Relaxed structures: I-42m Cu2ZnGeS4(110) on Fm-3m PbS(110)

2 cells of Cu2ZnGeS4(110) on 3 of PbS(110), with [1-10] along [1-1-2]; the film is strained by −2.2% and −2.7% in the plane and +2.1% along its normal. The learned potential PET-MAD placed the film on the substrate, for up to three pairs of terminations. DFT then relaxed up to 6 Å on each side of the interface, with the rest of the substrate held and the rest of the film rigid, and the same atoms of each slab alone.

The interface (24 Cu, 12 Ge, 33 Pb, 81 S and 12 Zn atoms), relaxed in r2SCAN+rVV10:
162
Lattice="4.2033 5.9444 0 -8.4066 5.9444 0 0 0 60.48" pbc="T T F"
Pb 0.002 0.223 7.313
Pb -4.202 6.167 7.313
Pb 0.002 6.167 7.313
S -0.003 2.885 7.388
S -4.206 8.829 7.388
S -0.003 8.829 7.388
Pb -2.104 3.016 9.231
Pb 2.099 3.016 9.231
S -6.305 5.978 9.163
S -2.101 5.978 9.163
S 2.102 5.978 9.163
Pb -2.104 8.96 9.231
Pb -0.002 0.081 11.533
Pb -4.205 6.025 11.533
Pb -0.002 6.025 11.533
S 0.002 2.871 11.561
S -4.201 8.815 11.561
S 0.002 8.815 11.561
Pb -2.102 2.972 13.556
Pb 2.102 2.972 13.556
S -6.305 5.944 13.556
S -2.102 5.944 13.556
S 2.102 5.944 13.556
Pb -2.102 8.917 13.556
Pb 0 0 15.658
S -4.203 2.972 15.658
S 0 2.972 15.658
Pb -4.203 5.944 15.658
Pb 0 5.944 15.658
S -4.203 8.917 15.658
Pb -2.102 2.972 17.76
Pb 2.102 2.972 17.76
S -6.305 5.944 17.76
S -2.102 5.944 17.76
S 2.102 5.944 17.76
Pb -2.102 8.917 17.76
Pb 0 0 19.861
S -4.203 2.972 19.861
S 0 2.972 19.861
Pb -4.203 5.944 19.861
Pb 0 5.944 19.861
S -4.203 8.917 19.861
Pb -2.102 2.972 21.963
Pb 2.102 2.972 21.963
S -6.305 5.944 21.963
S -2.102 5.944 21.963
S 2.102 5.944 21.963
Pb -2.102 8.917 21.963
Pb 0.017 0.05 24.021
S 0.057 2.925 24.047
Pb -4.205 5.992 23.997
Pb 0.016 6.009 23.997
S -4.223 8.841 24.028
S -0.02 8.891 23.973
S 2.089 5.976 25.923
Pb -2.145 3.088 26.227
Pb -6.271 8.962 26.168
Pb -2.058 8.972 26.335
S -6.3 5.967 26.406
S -2.056 5.974 26.45
Pb -0.113 0.109 28.066
S -0.03 2.851 28.085
Pb 0.203 6.213 28.102
S 0.017 8.902 28.228
S -4.135 8.77 28.266
Pb -4.103 5.996 28.436
Cu -0.634 3.437 30.09
Cu -3.149 9.457 30.091
S -1.526 5.44 30.24
S -7.02 5.704 30.483
S 2.078 5.732 31.815
S -2.282 8.53 31.938
S -4.364 5.789 32.041
Ge 0.048 0.342 32.087
S -0.151 2.595 32.062
Ge -2.2 6.267 32.131
Zn -4.568 3.621 32.543
Zn 1.81 3.627 32.547
Cu 1.111 6.237 33.8
Cu -3.126 9.267 33.902
Cu -1.091 3.351 33.97
S -7.463 5.575 34.023
S -1.069 5.607 33.958
Cu -5.326 6.279 34.005
S -3.215 2.59 34.069
S -5.296 8.552 34.112
Zn -0.088 0.385 35.942
S -0.088 2.694 35.893
Ge -4.257 3.342 35.922
Ge 2.042 3.367 35.934
S -4.327 5.576 35.9
S 1.926 5.597 35.856
Zn -2.132 6.317 35.898
S -2.188 8.632 35.878
S -3.209 2.611 37.748
S -5.311 8.556 37.748
Cu -1.078 3.334 37.805
Cu -5.283 6.306 37.809
Cu 1.022 6.306 37.809
Cu -3.179 9.279 37.805
S -7.413 5.583 37.87
S -1.108 5.583 37.87
Ge -0.049 0.378 39.71
S -0.127 2.599 39.708
Zn -4.253 3.346 39.71
Zn 2.052 3.346 39.71
S -4.27 5.649 39.708
S 2.035 5.649 39.708
Ge -2.151 6.322 39.71
S -2.228 8.544 39.708
S -7.412 5.584 41.549
S -1.107 5.583 41.549
Cu -1.08 3.334 41.61
Cu -5.281 6.307 41.606
Cu 1.024 6.307 41.606
Cu -3.181 9.279 41.61
S -3.209 2.611 41.671
S -5.311 8.556 41.671
Zn -0.05 0.374 43.511
S -0.067 2.676 43.509
Ge -4.253 3.35 43.511
Ge 2.052 3.35 43.511
S -4.33 5.572 43.509
S 1.975 5.572 43.509
Zn -2.151 6.319 43.511
S -2.169 8.621 43.509
S -3.209 2.611 45.35
S -5.311 8.556 45.35
Cu -1.078 3.334 45.407
Cu -5.283 6.306 45.411
Cu 1.022 6.306 45.411
Cu -3.179 9.279 45.407
S -7.413 5.583 45.472
S -1.108 5.583 45.472
Ge -0.049 0.378 47.312
S -0.127 2.599 47.31
Zn -4.253 3.346 47.312
Zn 2.052 3.346 47.312
S -4.27 5.649 47.31
S 2.035 5.649 47.31
Ge -2.151 6.322 47.312
S -2.228 8.544 47.31
S -7.38 5.539 49.095
S -1.075 5.539 49.095
Cu -5.283 6.382 49.176
Cu 1.022 6.382 49.176
S -3.225 2.674 49.315
Cu -1.014 3.221 49.317
S -5.327 8.619 49.315
Cu -3.115 9.165 49.317
Zn -0.262 0.694 50.592
Zn -2.363 6.638 50.592
S -4.31 5.564 51.055
S 1.995 5.564 51.055
S -0.105 2.786 51.332
Ge -4.235 3.295 51.279
Ge 2.07 3.295 51.279
S -2.206 8.731 51.332
Cu -4.979 6.957 52.49
Cu 1.325 6.957 52.49
S -3.314 2.93 53.199
S -5.415 8.875 53.199

The strained slab of I-42m Cu2ZnGeS4(110) alone (24 Cu, 12 Ge, 48 S and 12 Zn atoms), relaxed in r2SCAN+rVV10:
96
Lattice="4.2033 5.9444 0 -8.4066 5.9444 0 0 0 38.4" pbc="T T F"
S -7.515 5.901 7.6
S -1.211 5.9 7.6
Cu -0.774 3.978 8.313
Cu -2.875 9.922 8.313
Ge -0.03 0.309 9.52
S -4.309 5.741 9.471
S 1.996 5.741 9.471
Ge -2.131 6.253 9.52
S -0.103 2.583 9.742
S -2.205 8.527 9.741
Zn -4.465 3.654 10.232
Zn 1.841 3.654 10.232
S -7.435 5.64 11.485
S -1.13 5.64 11.485
Cu -5.239 6.215 11.468
Cu 1.066 6.214 11.467
Cu -1.063 3.399 11.621
Cu -3.164 9.343 11.621
S -3.167 2.572 11.734
S -5.269 8.517 11.734
Zn -0.038 0.364 13.476
S -0.067 2.682 13.51
Ge -4.247 3.351 13.544
Ge 2.058 3.351 13.544
S -4.343 5.581 13.468
S 1.962 5.581 13.468
Zn -2.139 6.309 13.476
S -2.168 8.627 13.51
S -3.195 2.607 15.349
S -5.296 8.552 15.349
Cu -1.063 3.33 15.406
Cu -5.269 6.302 15.41
Cu 1.036 6.302 15.41
Cu -3.165 9.275 15.406
S -7.399 5.579 15.471
S -1.094 5.579 15.471
Ge -0.035 0.374 17.311
S -0.113 2.595 17.309
Zn -4.239 3.342 17.311
Zn 2.066 3.342 17.311
S -4.256 5.644 17.309
S 2.049 5.644 17.309
Ge -2.137 6.318 17.311
S -2.214 8.54 17.309
S -7.398 5.579 19.15
S -1.093 5.579 19.15
Cu -1.065 3.33 19.211
Cu -5.266 6.303 19.207
Cu 1.038 6.303 19.207
Cu -3.167 9.274 19.211
S -3.195 2.607 19.272
S -5.297 8.551 19.272
Zn -0.035 0.37 21.112
S -0.053 2.672 21.11
Ge -4.238 3.346 21.112
Ge 2.067 3.346 21.112
S -4.316 5.567 21.11
S 1.989 5.567 21.11
Zn -2.137 6.314 21.112
S -2.154 8.617 21.11
S -3.195 2.607 22.951
Cu -1.063 3.33 23.009
Cu -5.269 6.302 23.012
Cu 1.036 6.302 23.012
S -5.296 8.552 22.951
Cu -3.165 9.275 23.009
S -7.399 5.579 23.073
S -1.094 5.579 23.073
Ge -0.035 0.374 24.913
S -0.113 2.595 24.911
Zn -4.239 3.342 24.913
Zn 2.066 3.342 24.913
S -4.256 5.644 24.911
S 2.049 5.644 24.911
Ge -2.137 6.318 24.913
S -2.214 8.54 24.911
S -7.365 5.535 26.697
S -1.06 5.535 26.697
Cu -5.269 6.378 26.777
Cu 1.036 6.378 26.777
S -3.211 2.67 26.916
Cu -1 3.217 26.918
S -5.312 8.615 26.916
Cu -3.101 9.161 26.918
Zn -0.248 0.69 28.193
Zn -2.349 6.634 28.193
S -4.296 5.56 28.656
S 2.009 5.56 28.656
S -0.09 2.782 28.933
Ge -4.221 3.291 28.88
Ge 2.084 3.291 28.88
S -2.192 8.727 28.933
Cu -4.965 6.952 30.091
Cu 1.34 6.952 30.091
S -3.299 2.926 30.8
S -5.401 8.871 30.8
